Relaxed point defects in BaSm4SeSi3O12 (P-6)

Each is one defect in a periodic cell, named by the atoms that it adds and removes. Nearby atoms may have rearranged, and its site needn't be the most stable one. Unless it was free, the lattice is the bulk crystal's, which may come from another functional.

One interstitial Sm atom (Ba4O48Se4Si12Sm17, charge +2, atomic moments summing to 0.7 μB), loosely relaxed in r2SCAN:
85
Lattice="9.8661 0 0 4.933 8.5443 0 0 0 13.9241" pbc="T T T"
O 7.92 6.042 0.085
O 11.377 7.232 0.091
O 10.682 3.518 0.169
O 2.911 2.048 0.9
O 5.56 5.456 1.222
O 6.527 1.178 1.255
Se 14.287 8.354 1.512
Sm 4.934 3.071 1.724
Ba 9.985 5.727 1.729
Sm 1.211 1.755 2.291
O 7.465 8.245 2.307
O 8.985 2.942 2.537
O 11.654 4.07 2.965
O 12.36 6.621 3.234
O 10.004 7.992 3.219
O 7.81 5.226 3.285
Sm 7.184 0.37 3.358
O 4.351 4.602 3.425
Sm 5.959 6.517 3.385
Si 3.621 0.131 3.471
O 3.808 1.758 3.499
O 6.499 2.865 3.515
Si 7.934 3.633 3.588
Si 12.698 5.128 3.683
O 7.95 7.995 4.819
Sm 10.819 3.083 4.854
Se 9.781 0.303 5.015
O 8.61 3.543 5.087
Ba 9.711 6.168 5.129
Sm 4.859 2.974 5.307
O 12.332 4.958 5.264
O 6.667 1.159 5.621
O 5.534 5.462 5.648
O 2.6 2.135 6.006
O 11.267 7.342 6.824
Si 6.095 0.383 6.949
O 7.846 6.045 6.879
Si 6.484 5.198 6.972
Sm 13.492 6.306 6.985
Sm 7.401 8.513 7.027
O 4.59 0.971 7.086
Sm 8.468 2.236 7.106
O 6.558 3.553 7.068
O 10.691 3.592 7.121
Si 2.339 3.04 7.356
O 3.649 3.999 7.37
O 6.821 1.001 8.292
O 5.637 5.618 8.289
Se 9.822 0.044 8.548
O 2.51 2.07 8.617
Ba 9.873 5.678 8.594
Sm 5.024 2.761 8.811
O 12.642 6.224 9.054
O 8.045 7.782 9.117
O 8.956 3.02 9.214
Si 12.747 5.234 10.344
Sm 10.941 2.162 10.409
O 4.201 4.286 10.447
O 11.377 4.367 10.397
O 7.971 5.11 10.425
Sm 6.245 6.515 10.368
O 10.343 7.519 10.404
Si 8.907 8.291 10.402
Sm 12.358 8.493 10.395
O 4.339 1.315 10.47
O 6.64 2.771 10.518
Si 8.08 3.504 10.497
O 12.675 6.336 11.553
O 8.006 7.707 11.625
O 9.004 3.115 11.782
Se 0.057 0.078 12.102
Sm 4.97 2.758 12.132
Ba 9.933 5.687 12.227
O 2.465 2.231 12.301
O 5.743 5.546 12.511
O 6.984 0.924 12.594
O 4.629 0.666 13.468
Sm 3.761 6.408 13.58
Si 2.309 3.06 13.676
O 3.527 4.143 13.707
Sm 7.471 8.438 13.704
Sm 8.557 2.179 13.836
Si 6.146 0.271 13.85
O 6.664 3.54 13.872
Si 6.56 5.182 13.875

One interstitial Si atom (Ba4O48Se4Si13Sm16, charge +4), loosely relaxed in r2SCAN:
85
Lattice="9.8661 0 0 4.933 8.5443 0 0 0 13.9241" pbc="T T T"
O 6.535 3.604 0.138
O 10.706 3.7 0.202
O 6.745 0.978 1.247
O 2.394 2.214 1.176
O 5.585 5.937 1.171
Sm 4.924 2.706 1.704
Si 10.72 2.909 1.732
Ba 9.802 6.034 1.726
Se 9.988 0.695 1.951
O 9.058 3.375 2.005
O 7.973 7.869 2.154
O 12.6 6.304 2.323
O 11.425 3.886 2.939
O 6.696 2.646 3.325
O 4.302 4.293 3.259
Si 8.079 3.495 3.386
Si 12.737 5.057 3.361
Sm 7.215 0.222 3.503
O 3.945 1.551 3.502
O 7.828 5.085 3.453
Sm 6.104 6.481 3.46
Si 8.653 8.483 3.507
O 10.136 7.79 3.65
Sm 1.188 1.949 4.478
O 8.973 2.983 4.641
O 7.621 8.009 4.677
O 12.422 5.438 4.878
Sm 4.972 2.915 5.234
Ba 9.832 5.644 5.222
Se 14.449 8.348 5.302
O 6.609 1.096 5.611
O 5.59 5.302 5.566
O 2.747 1.953 5.929
O 10.68 3.435 6.706
O 11.238 7.232 6.825
Si 6.498 5.116 6.934
O 7.859 5.983 6.881
Si 6.1 0.274 6.962
O 6.645 3.473 6.998
Sm 13.463 6.236 6.997
Sm 8.531 2.145 7.053
Si 2.299 2.963 7.149
O 3.6 3.942 7.14
Sm 7.463 8.359 7.135
O 4.597 0.829 7.206
O 5.619 5.513 8.239
O 6.896 0.909 8.255
O 2.417 2.114 8.505
Ba 9.91 5.659 8.631
Sm 4.974 2.722 8.746
Se 4.936 8.54 8.672
O 9.031 3.024 9.133
O 12.622 6.251 9.156
O 7.995 7.723 9.226
Sm 10.994 2.1 10.418
O 6.64 2.742 10.398
Si 8.087 3.463 10.388
O 4.223 4.299 10.386
O 11.4 4.303 10.427
O 7.947 5.072 10.374
Si 12.744 5.218 10.416
Sm 6.181 6.424 10.398
O 10.304 7.583 10.439
Sm 12.356 8.434 10.392
O 4.187 1.384 10.477
Si 8.854 8.331 10.474
O 8.97 3.056 11.715
O 12.678 6.222 11.706
O 7.995 7.795 11.752
Sm 5.008 2.897 12.081
Ba 9.868 5.665 12.171
Se 9.812 0.037 12.365
O 2.43 2.216 12.4
O 6.719 1.068 12.532
O 5.634 5.419 12.503
Sm 8.377 2.214 13.721
Si 2.353 3.1 13.698
Si 6.028 0.344 13.831
O 3.614 4.078 13.84
Sm 13.479 6.421 13.845
O 11.156 7.303 13.831
O 4.529 1.019 13.883
Si 6.473 5.254 13.89
O 7.898 5.999 13.889
Sm 7.406 8.411 13.866

One interstitial Si atom (Ba4O48Se4Si13Sm16, charge +3, atomic moments summing to 0.7 μB), loosely relaxed in r2SCAN:
85
Lattice="9.8661 0 0 4.933 8.5443 0 0 0 13.9241" pbc="T T T"
O 6.601 3.529 0.001
O 10.703 3.7 0.271
O 2.401 2.225 1.239
O 6.695 1.028 1.275
O 5.578 5.56 1.268
Se 9.846 0.268 1.725
Sm 4.976 2.827 1.711
Ba 9.782 6.011 1.722
Si 10.749 2.982 1.863
O 9.031 3.308 1.998
O 8.061 7.921 2.08
O 12.674 6.401 2.364
O 11.434 4.123 2.937
O 6.708 2.667 3.365
Si 8.132 3.444 3.429
O 4.263 4.315 3.352
Si 12.727 5.149 3.408
Sm 7.275 0.158 3.451
O 4.005 1.539 3.486
O 7.886 5.044 3.522
Sm 6.037 6.333 3.476
Si 8.726 8.465 3.459
O 10.17 7.741 3.664
Sm 1.281 1.546 4.122
O 9.101 2.865 4.603
O 7.606 8.051 4.584
O 12.44 5.618 4.91
Sm 4.956 2.863 5.248
Ba 9.872 5.579 5.245
Se 14.456 8.27 5.301
O 6.702 1.081 5.589
O 5.57 5.269 5.58
O 2.512 2.056 5.847
Si 6.103 0.326 6.93
Si 6.503 5.119 6.931
O 7.818 6.053 6.866
O 11.168 7.273 6.886
O 4.604 0.985 7.022
Sm 8.6 2.151 7.011
O 6.713 3.483 6.974
O 10.633 3.688 6.981
Sm 13.431 6.232 7.022
Si 2.223 3.028 7.128
O 3.591 3.932 7.107
Sm 7.46 8.448 7.091
O 6.847 0.964 8.253
O 5.612 5.431 8.26
O 2.418 2.097 8.442
Se 4.938 8.528 8.63
Sm 4.974 2.783 8.729
Ba 9.866 5.688 8.667
O 9.007 2.978 9.175
O 12.63 6.288 9.215
O 8.008 7.773 9.189
Sm 11.007 2.106 10.385
O 6.63 2.737 10.428
Si 8.085 3.451 10.429
O 4.214 4.323 10.413
O 11.394 4.312 10.434
O 7.929 5.063 10.413
Sm 6.17 6.429 10.394
Sm 12.351 8.478 10.371
O 4.146 1.419 10.462
Si 12.73 5.24 10.467
O 10.3 7.625 10.46
Si 8.845 8.359 10.463
O 8.987 3.064 11.745
O 7.987 7.802 11.731
O 12.638 6.204 11.78
Sm 4.998 2.884 12.094
Se 9.823 0.009 12.212
Ba 9.871 5.678 12.195
O 2.372 2.207 12.449
O 6.747 1.026 12.544
O 5.61 5.455 12.538
Sm 8.446 2.129 13.735
Si 2.337 3.099 13.751
O 3.597 4.081 13.848
Sm 7.398 8.47 13.843
Si 6.015 0.368 13.854
O 4.531 1.08 13.851
Si 6.489 5.179 13.881
O 7.852 6.027 13.905
Sm 13.533 6.455 13.901
O 11.134 7.324 13.889

O in place of one Ba atom (Ba3O49Se4Si12Sm16, charge -2), loosely relaxed in r2SCAN:
84
Lattice="9.8661 0 0 4.933 8.5443 0 0 0 13.9241" pbc="T T T"
O 10.584 3.622 0.003
O 7.736 6.129 0.036
O 11.33 7.329 0.037
Sm 7.49 8.466 0.032
O 6.815 1.118 1.248
O 2.51 2.081 1.258
O 5.513 5.292 1.257
Se 4.934 8.518 1.416
Sm 4.958 2.839 1.711
O 9.036 2.54 2.308
O 13.015 6.421 2.418
O 7.644 8.025 2.508
O 8.143 4.904 2.912
O 11.529 4.229 3.245
O 10.305 7.839 3.205
Sm 7.413 0.111 3.287
Sm 1.354 2.029 3.341
Sm 5.817 6.423 3.3
O 6.64 2.669 3.425
Si 8.151 3.303 3.425
O 4.03 1.575 3.467
O 4.311 4.345 3.493
Si 12.768 5.219 3.496
Si 8.843 8.467 3.519
O 7.362 5.128 4.216
O 8.991 3.1 4.791
O 12.557 6.006 4.899
Ba 9.868 5.716 4.975
O 8.415 7.991 5.001
Se 14.788 8.542 5.147
Sm 5.004 2.886 5.214
O 6.797 1.055 5.607
O 2.401 2.149 5.636
O 5.476 5.477 5.76
Sm 8.648 2.243 6.907
O 6.672 3.518 6.95
O 10.643 3.84 6.93
Sm 13.474 6.364 6.95
O 11.122 7.342 6.927
Si 6.123 0.398 6.952
O 4.653 1.148 7.035
Si 2.193 3.086 6.96
O 3.567 3.999 7.012
Si 6.492 5.164 7
O 7.821 6.054 6.978
Sm 7.508 8.543 6.954
O 6.862 1.007 8.291
O 2.36 2.167 8.315
O 5.645 5.359 8.401
Ba 9.872 5.719 8.632
Se 4.946 8.542 8.589
Sm 4.964 2.881 8.712
O 8.975 3.059 9.11
O 12.618 6.246 9.16
O 8.023 7.823 9.181
O 4.152 1.43 10.431
Sm 11.055 2.152 10.421
O 6.6 2.865 10.429
Si 8.108 3.477 10.427
O 4.083 4.247 10.45
Sm 6.262 6.466 10.436
Sm 12.38 8.486 10.41
O 11.309 4.372 10.5
O 8.022 5.099 10.514
Si 12.674 5.255 10.455
O 10.32 7.63 10.495
Si 8.868 8.363 10.467
O 9.021 2.955 11.665
O 12.649 6.282 11.713
O 8.017 7.822 11.741
Se 4.96 8.525 12.118
Sm 4.952 2.846 12.152
O 6.812 1.01 12.512
O 2.441 2.126 12.524
O 5.595 5.371 12.526
Ba 9.878 5.696 12.497
Si 6.164 0.361 13.875
O 4.644 0.992 13.881
Sm 8.68 2.202 13.886
Si 2.194 3.022 13.879
O 6.731 3.503 13.861
O 3.505 4.02 13.878
Si 6.496 5.13 13.88
Sm 13.49 6.361 13.906

O in place of one Ba atom (Ba3O49Se4Si12Sm16, charge -4), loosely relaxed in r2SCAN:
84
Lattice="9.8661 0 0 4.933 8.5443 0 0 0 13.9241" pbc="T T T"
O 4.656 1.056 0.01
Si 2.22 3.062 0.021
Sm 13.464 6.398 0.004
O 10.672 3.789 0.132
Sm 8.672 2.623 0.44
O 6.935 1.138 1.106
O 5.517 5.315 1.243
O 2.503 2.097 1.304
Se 5.076 8.432 1.424
Sm 4.941 2.819 1.744
O 8.146 4.314 2.109
O 12.83 6.375 2.284
O 8.017 7.87 2.252
O 8.968 2.1 2.674
Sm 7.608 0.137 3.228
Sm 6.45 6.26 3.181
O 11.574 4.205 3.312
O 6.598 2.398 3.395
O 10.43 7.979 3.429
O 3.915 1.584 3.547
Sm 1.276 2.048 3.515
Si 8.036 3.347 3.461
O 4.357 4.412 3.463
Si 12.8 5.254 3.453
Si 8.906 8.488 3.482
O 7.195 4.553 4.359
O 9.126 3.131 4.784
O 8.181 7.804 4.781
Ba 9.887 5.688 4.927
O 12.551 6.046 4.852
Se 4.991 8.321 5.052
Sm 5.327 3.122 5.158
O 7.019 1.117 5.769
O 2.11 2.043 5.782
O 5.435 5.452 5.931
O 4.654 1.195 6.859
Sm 8.752 2.286 6.879
Sm 13.43 6.354 6.898
O 11.056 7.384 6.884
Sm 7.498 8.535 6.879
Si 6.124 0.444 6.96
Si 2.17 3.09 7.025
O 10.668 3.942 7.003
O 3.557 3.958 6.955
O 7.824 6.107 6.981
O 6.772 3.557 7.093
Si 6.516 5.195 7.108
O 6.687 0.999 8.404
O 2.368 2.222 8.403
Se 9.858 0.012 8.517
O 5.69 5.377 8.514
Ba 9.841 5.75 8.641
Sm 4.946 2.879 8.705
O 12.586 6.238 9.131
O 8.018 7.874 9.125
O 8.986 3.028 9.235
O 4.163 1.444 10.413
O 6.571 2.985 10.443
O 4.018 4.226 10.424
Si 12.636 5.259 10.439
Si 8.855 8.388 10.422
Sm 12.339 8.482 10.407
Sm 10.97 2.187 10.473
Si 8.099 3.535 10.525
O 11.254 4.404 10.506
O 8.027 5.169 10.526
Sm 6.23 6.522 10.486
O 10.275 7.601 10.471
O 12.628 6.284 11.695
O 7.971 7.885 11.686
O 8.97 3.086 11.821
Se 9.803 0.042 12.101
Sm 4.927 2.86 12.133
O 6.606 0.999 12.327
O 5.51 5.418 12.495
Ba 9.884 5.736 12.476
O 2.385 2.179 12.565
O 6.61 3.512 13.748
Si 6.178 0.417 13.784
Si 6.434 5.145 13.829
O 7.677 6.143 13.828
O 3.553 4.019 13.908
O 11.307 7.382 13.901
Sm 7.498 8.518 13.91

O in place of one Ba atom (Ba3O49Se4Si12Sm16, charge -3, atomic moments summing to 0.9 μB), loosely relaxed in r2SCAN:
84
Lattice="9.8661 0 0 4.933 8.5443 0 0 0 13.9241" pbc="T T T"
Sm 8.691 2.187 0.025
O 10.588 3.635 0.031
Sm 13.48 6.381 0.028
Sm 7.506 8.485 0.015
O 6.888 1.037 1.179
O 2.509 2.092 1.283
O 5.549 5.306 1.291
Se 5.028 8.45 1.528
Sm 4.919 2.841 1.741
O 8.98 2.526 2.324
O 12.821 6.404 2.294
O 7.921 7.968 2.277
O 8.195 4.91 2.732
Sm 7.499 0.143 3.278
O 6.644 2.513 3.329
O 11.579 4.222 3.298
Sm 1.209 2.092 3.419
Sm 6.344 6.353 3.355
O 10.368 7.948 3.439
Si 8.087 3.391 3.452
O 4.356 4.442 3.48
Si 12.791 5.276 3.458
Si 8.854 8.502 3.497
O 3.961 1.603 3.562
O 7.197 4.582 4.494
O 9.13 3.014 4.709
O 12.54 6.08 4.848
O 8.111 7.817 4.788
Ba 9.861 5.696 4.923
Se 4.911 8.422 5.095
Sm 5.254 3.073 5.153
O 6.925 1.129 5.685
O 2.14 2.05 5.73
O 5.443 5.508 5.899
Sm 2.546 0.002 6.902
Si 6.11 0.438 6.931
O 4.635 1.182 6.881
Sm 8.719 2.251 6.874
O 3.556 3.966 6.926
Sm 13.423 6.366 6.904
O 11.065 7.379 6.87
Si 2.165 3.09 6.975
O 6.734 3.552 7.04
O 10.653 3.926 6.959
O 7.819 6.108 6.996
Si 6.509 5.195 7.088
O 6.741 0.998 8.344
O 2.373 2.224 8.363
O 5.681 5.352 8.499
Se 0.001 -0.001 8.566
Ba 9.856 5.751 8.643
Sm 4.94 2.873 8.695
O 8.984 3.049 9.127
O 12.591 6.236 9.138
O 8.033 7.867 9.145
O 4.161 1.44 10.435
Sm 11.042 2.161 10.446
O 6.589 2.897 10.423
Si 8.105 3.487 10.433
O 4.056 4.234 10.438
Si 12.66 5.258 10.446
Si 8.862 8.377 10.449
Sm 12.359 8.487 10.416
O 11.288 4.383 10.505
O 8.025 5.114 10.516
Sm 6.251 6.476 10.489
O 10.303 7.621 10.504
O 9.006 2.972 11.686
O 12.665 6.288 11.698
O 7.983 7.839 11.704
Sm 4.958 2.863 12.149
Se 9.861 0.002 12.154
O 6.772 1.021 12.453
O 2.44 2.153 12.537
O 5.574 5.349 12.539
Ba 9.868 5.671 12.484
Si 6.159 0.357 13.823
O 4.659 1.036 13.881
Si 2.196 3.031 13.909
O 6.717 3.488 13.867
O 3.508 4.032 13.905
Si 6.489 5.119 13.893
O 7.727 6.122 13.905
O 11.274 7.321 13.878

O in place of one Sm atom (Ba4O49Se4Si12Sm15, charge +1), loosely relaxed in r2SCAN:
84
Lattice="9.8661 0 0 4.933 8.5443 0 0 0 13.9241" pbc="T T T"
O 11.379 4.451 0.033
O 7.832 6.176 0.008
O 9.165 1.762 0.052
O 2.537 2.247 1.339
O 5.51 5.75 1.329
O 6.526 0.905 1.407
Se 9.415 1.096 1.711
Sm 5.082 2.774 1.664
Ba 9.787 5.571 1.676
O 12.776 6.429 2.314
O 7.6 7.957 2.318
O 9.175 2.779 2.483
O 7.814 4.917 3.283
O 10.092 7.549 3.333
O 11.445 4.366 3.427
O 4.026 1.39 3.51
Sm 1.684 2.155 3.494
O 6.629 2.555 3.485
O 4.224 4.308 3.465
Si 12.777 5.306 3.511
Sm 6.101 6.352 3.492
Si 8.675 8.318 3.5
Sm 12.106 8.512 3.466
Si 8.03 3.347 3.602
Se 9.82 0.149 4.841
O 12.625 6.219 4.842
O 7.969 7.732 4.837
O 8.793 3.214 4.989
Sm 4.943 2.783 5.238
Ba 9.843 5.652 5.241
O 6.724 0.922 5.617
O 5.608 5.46 5.637
O 2.491 2.116 5.662
Sm 8.555 2.146 6.938
O 6.541 3.42 6.909
O 10.71 3.814 6.934
Si 6.059 0.276 6.972
O 4.578 0.993 6.979
Si 2.242 3.067 6.986
O 3.614 3.984 6.961
Si 6.51 5.075 6.958
O 7.857 5.935 6.978
Sm 3.659 6.333 6.971
O 11.104 7.226 6.962
Sm 7.448 8.466 6.985
O 6.776 0.92 8.286
O 2.446 2.133 8.312
O 5.609 5.372 8.291
Se 9.852 0.024 8.736
Sm 4.942 2.811 8.7
Ba 9.893 5.649 8.709
O 8.741 3.278 8.805
O 12.648 6.144 9.074
O 8.056 7.75 9.085
Si 8.096 3.317 10.278
O 4.016 1.442 10.446
O 6.661 2.542 10.351
Si 12.84 5.263 10.427
Sm 6.143 6.352 10.413
Si 8.737 8.364 10.43
Sm 1.393 2.057 10.509
O 11.559 4.266 10.523
O 4.37 4.389 10.502
Sm 12.245 8.543 10.491
O 7.794 4.898 10.609
O 10.179 7.629 10.606
O 9.203 2.691 11.273
O 12.77 6.405 11.6
O 7.646 7.951 11.586
Sm 5.207 2.726 12.157
Ba 9.797 5.475 12.202
O 6.696 0.902 12.509
O 2.209 2.101 12.673
O 5.523 6.008 12.67
Se 9.593 0.141 13.129
O 4.574 1.027 13.811
O 3.899 3.822 13.775
Si 6.077 0.297 13.888
Si 2.408 3.13 13.898
O 6.526 3.76 13.85
Si 6.41 5.387 13.921
Sm 13.228 6.103 13.921
O 11.047 7.237 13.9
Sm 7.492 8.531 13.903

O in place of one Sm atom (Ba4O49Se4Si12Sm15, charge +3), loosely relaxed in r2SCAN:
84
Lattice="9.8661 0 0 4.933 8.5443 0 0 0 13.9241" pbc="T T T"
Sm 2.796 0.048 0.046
Si 6.266 0.347 0.026
Si 2.193 3.053 0.035
Si 6.404 5.467 0.01
Sm 13.093 6.002 0.08
O 7.812 6.222 0.053
O 3.704 3.719 0.208
O 11.071 7.306 0.166
O 4.884 1.162 0.409
Se 9.122 1.35 1.127
O 1.84 1.999 1.239
O 7.363 0.842 1.259
O 5.491 5.656 1.36
Ba 9.733 5.593 1.732
Sm 5.246 3.168 1.771
O 8.947 2.85 2.126
O 7.576 7.922 2.306
O 12.844 6.449 2.376
O 7.676 4.815 3.329
O 10.095 7.715 3.276
O 3.85 1.508 3.407
O 11.52 4.353 3.385
O 6.69 2.359 3.493
Si 8.035 3.258 3.533
Si 8.64 8.414 3.454
Sm 1.477 2.165 3.607
O 4.33 4.418 3.595
Si 12.814 5.32 3.568
Sm 6.107 6.419 3.587
Sm 12.162 8.393 3.683
O 9.095 3.078 4.711
O 7.993 7.78 4.808
Se 9.802 0.124 4.915
O 12.545 6.25 4.878
Ba 9.842 5.68 5.237
Sm 4.869 2.634 5.255
O 6.697 0.892 5.671
O 2.467 2.071 5.693
O 5.603 5.776 5.792
O 6.578 3.494 6.607
Sm 8.555 2.214 6.881
O 10.661 3.764 6.928
O 3.597 3.98 6.915
Si 2.226 3.058 6.996
Si 6.543 5.106 6.95
O 7.905 5.962 6.988
Sm 13.507 6.333 7.03
O 11.123 7.22 7.035
Sm 7.445 8.416 6.988
Si 6.074 0.269 7.06
O 4.579 0.965 7.059
O 6.83 1 8.298
O 2.453 2.167 8.342
O 5.712 5.197 8.369
Se 4.958 8.54 8.624
Sm 4.941 2.829 8.722
O 8.401 3.447 8.672
Ba 9.918 5.611 8.731
O 12.731 6.136 9.173
O 7.965 7.697 9.193
Si 7.98 3.268 10.22
Sm 6.257 6.306 10.318
O 3.958 1.445 10.417
O 6.504 2.58 10.415
O 10.314 7.728 10.408
Si 8.824 8.359 10.422
Sm 7.459 0.103 10.475
Sm 1.433 2.019 10.475
O 11.498 4.23 10.537
Si 12.793 5.241 10.525
O 4.326 4.376 10.652
O 7.85 4.814 10.773
O 9.057 2.251 10.88
O 12.619 6.329 11.736
O 7.982 7.865 11.737
Sm 5.025 2.67 12.208
Ba 9.828 5.706 12.181
O 6.625 0.884 12.493
O 2.434 2.101 12.648
O 5.463 6.197 12.706
Se 4.983 8.145 12.916
O 9.274 1.912 13.519
O 6.411 3.86 13.711
O 11.222 4.418 13.91

O in place of one Sm atom (Ba4O49Se4Si12Sm15, charge -1), loosely relaxed in r2SCAN:
84
Lattice="9.8661 0 0 4.933 8.5443 0 0 0 13.9241" pbc="T T T"
Sm 2.421 0.028 0.003
O 10.027 1.067 0.002
Si 2.317 3.139 0
O 6.599 3.521 0.007
O 11.341 4.5 0.002
O 7.767 6.088 -0.001
Sm 13.312 6.159 0.018
O 2.274 2.189 1.321
O 5.548 5.466 1.334
O 6.557 0.965 1.41
Se 9.622 0.056 1.517
Sm 5.09 2.811 1.733
Ba 9.766 5.62 1.708
O 7.781 7.871 2.274
O 12.847 6.449 2.391
O 9.169 2.961 2.451
Sm 7.228 0.137 3.42
Sm 11.098 2.162 3.413
O 11.472 4.36 3.373
Sm 6.106 6.371 3.447
O 10.19 7.64 3.412
O 4.035 1.451 3.485
O 6.663 2.66 3.523
O 4.272 4.361 3.5
O 7.836 5.024 3.453
Si 12.786 5.292 3.549
Si 8.733 8.38 3.5
Si 8.11 3.418 3.574
O 7.988 7.815 4.829
O 12.582 6.111 4.925
O 8.89 3.169 4.972
Se 9.781 0.013 5.097
Sm 4.911 2.837 5.215
Ba 9.869 5.701 5.244
O 6.725 1.014 5.627
O 2.367 2.148 5.628
O 5.6 5.443 5.631
Si 6.038 0.355 6.96
O 4.55 1.058 6.961
Sm 8.567 2.198 6.959
Si 2.204 3.089 6.963
O 6.577 3.472 6.958
O 10.692 3.881 6.964
O 3.61 3.964 6.959
Si 6.502 5.122 6.961
O 7.849 5.984 6.963
Sm 13.518 6.353 6.96
O 11.081 7.312 6.961
Sm 7.41 8.525 6.961
O 6.726 1.013 8.293
O 2.375 2.159 8.305
O 5.601 5.44 8.292
Sm 4.912 2.837 8.707
Ba 9.871 5.706 8.684
Se 9.79 0.02 8.8
O 8.885 3.182 8.939
O 12.584 6.12 9.002
O 7.998 7.817 9.094
Si 8.112 3.415 10.343
O 4.031 1.457 10.442
O 6.664 2.661 10.393
O 4.276 4.362 10.417
Si 12.796 5.3 10.377
Si 8.733 8.385 10.427
Sm 7.236 0.141 10.5
Sm 11.111 2.166 10.51
O 7.84 5.021 10.481
Sm 6.107 6.375 10.474
O 10.189 7.646 10.527
O 11.481 4.369 10.564
O 9.171 2.933 11.458
O 12.879 6.464 11.53
O 7.763 7.883 11.644
Sm 5.1 2.823 12.188
Ba 9.766 5.616 12.221
O 6.553 0.971 12.506
Se 14.504 8.535 12.469
O 2.263 2.186 12.605
O 5.557 5.449 12.578
Si 6.036 0.343 13.919
O 4.498 0.986 13.922
O 3.838 3.789 13.921
Si 6.455 5.142 13.922
O 11.136 7.282 13.92

O in place of one Sm atom (Ba4O49Se4Si12Sm15, charge -3), loosely relaxed in r2SCAN:
84
Lattice="9.8661 0 0 4.933 8.5443 0 0 0 13.9241" pbc="T T T"
O 7.797 6.078 0.042
O 0.711 0.976 1.243
O 5.568 5.346 1.314
O 6.52 0.994 1.396
O 2.651 2.473 1.374
Sm 5.044 2.87 1.671
Ba 9.823 5.612 1.695
Se 14.383 8.197 1.656
O 12.68 6.291 2.217
O 7.714 7.931 2.323
O 9.105 2.791 2.67
Sm 1.322 2.063 3.215
O 7.829 5.047 3.331
Sm 7.225 0.213 3.406
Sm 6.037 6.367 3.432
O 10.189 7.64 3.371
O 4.057 1.445 3.505
O 6.563 2.709 3.524
O 11.421 4.306 3.459
O 4.237 4.378 3.496
Si 12.728 5.274 3.49
Si 8.74 8.38 3.511
Si 8.017 3.454 3.641
O 12.613 6.212 4.811
O 8.047 7.814 4.867
O 8.586 3.377 5.14
Se 9.818 0.107 5.154
Sm 4.871 2.842 5.221
Ba 9.849 5.712 5.222
O 6.692 1.032 5.63
O 2.44 2.15 5.625
O 5.585 5.422 5.624
Si 2.195 3.085 6.949
O 10.678 3.867 6.915
Sm 13.509 6.403 6.936
O 11.102 7.306 6.933
Sm 2.455 0.002 6.963
Si 6.05 0.355 6.977
O 4.559 1.043 7.021
Sm 8.538 2.195 6.984
O 6.498 3.47 7.045
O 3.565 4.017 6.971
Si 6.463 5.119 6.978
O 7.818 5.97 6.975
O 6.78 0.972 8.296
O 2.37 2.155 8.287
O 5.543 5.5 8.274
Ba 9.86 5.708 8.649
Se 9.815 0.042 8.668
Sm 4.861 2.845 8.721
O 8.921 3.167 8.953
O 12.611 6.213 9.061
O 7.969 7.842 9.119
O 6.651 2.723 10.328
Si 8.105 3.458 10.322
O 11.407 4.283 10.381
O 4.212 4.36 10.419
O 7.868 5.068 10.406
Si 12.709 5.244 10.363
O 10.239 7.674 10.424
Si 8.777 8.392 10.426
O 4.023 1.467 10.458
Sm 6.124 6.486 10.455
Sm 12.325 8.539 10.512
Sm 11.002 2.087 10.558
O 9.113 2.992 11.484
O 12.546 6.288 11.601
O 7.902 7.829 11.674
Sm 5.206 2.816 12.144
Ba 9.779 5.65 12.184
Se 14.705 8.432 12.213
O 6.636 0.927 12.474
O 5.676 5.421 12.517
O 2.169 2.161 12.67
O 3.881 3.893 13.67
O 4.522 1.043 13.825
Sm 13.314 6.21 13.785
Sm 2.398 0.045 13.911
Si 6.042 0.367 13.889
Si 2.401 3.215 13.871
O 6.661 3.487 13.89
O 11.319 4.496 13.898
Si 6.501 5.109 13.902
O 11.079 7.304 13.912

O in place of one Sm atom (Ba4O49Se4Si12Sm15, charge -5), loosely relaxed in r2SCAN:
84
Lattice="9.8661 0 0 4.933 8.5443 0 0 0 13.9241" pbc="T T T"
Sm 2.477 0.054 0.053
Sm 8.676 2.245 0.076
Sm 13.379 6.409 0.069
O 10.982 7.414 0.065
O 5.365 5.471 0.964
O 6.856 1.193 1.216
O 2.105 2.126 1.159
Se 14.738 8.49 1.637
Ba 9.579 5.704 1.824
Sm 5.372 3.241 1.877
O 8.163 8.026 2.115
O 9.18 3.065 2.184
O 12.497 6.198 2.169
O 7.2 4.373 2.544
O 3.967 1.692 3.346
Sm 1.217 2.037 3.336
Si 4.009 0.07 3.409
O 10.423 7.924 3.37
Si 8.005 3.244 3.486
O 4.08 4.32 3.496
Si 12.645 5.271 3.493
Sm 7.634 0.053 3.626
O 11.307 4.33 3.577
O 6.554 2.324 3.703
O 8.924 1.906 4.208
O 12.579 6.306 4.777
O 8.359 8.122 4.844
O 8.285 4.07 4.902
Sm 4.853 2.957 5.194
Ba 9.849 5.981 5.197
Se 5.212 8.28 5.325
O 2.424 2.224 5.628
O 5.392 5.202 5.804
O 7.074 0.806 5.927
Sm 8.692 2.358 6.477
O 10.585 3.859 6.845
Sm 2.551 0.024 6.891
O 4.676 1.207 6.946
Sm 13.554 6.408 6.926
Si 2.138 3.109 6.966
Si 6.477 5.081 6.987
O 7.745 6.072 6.964
Si 6.101 0.387 7.144
O 6.685 3.44 7.1
O 3.448 4.066 7.115
O 10.97 7.329 7.109
O 2.244 2.14 8.28
O 5.629 5.377 8.389
O 6.574 0.969 8.582
Ba 9.795 5.661 8.642
Se 9.749 0.042 8.665
Sm 4.965 2.893 8.732
O 7.982 7.867 9.131
O 8.963 3.046 9.154
O 12.601 6.288 9.175
O 4.072 1.486 10.425
Sm 10.924 2.153 10.399
Si 8.06 3.493 10.433
O 4.031 4.266 10.432
O 11.275 4.381 10.432
O 7.952 5.124 10.437
Si 12.636 5.275 10.443
Sm 6.202 6.543 10.367
Si 8.8 8.425 10.422
O 6.551 2.908 10.469
O 10.233 7.661 10.45
Sm 12.323 8.493 10.486
O 8.969 3.033 11.71
O 12.545 6.272 11.734
O 7.926 7.9 11.686
Se 9.821 0.007 12.212
Sm 4.896 2.905 12.18
Ba 9.802 5.793 12.233
O 5.634 5.409 12.309
O 6.719 1.001 12.51
O 2.273 2.234 12.474
O 6.715 3.59 13.718
Si 6.439 5.221 13.723
Si 2.107 3.146 13.829
O 3.471 4.039 13.833
O 7.744 6.15 13.841
Si 6.042 0.478 13.917
O 4.566 1.2 13.879
O 10.599 3.987 13.866
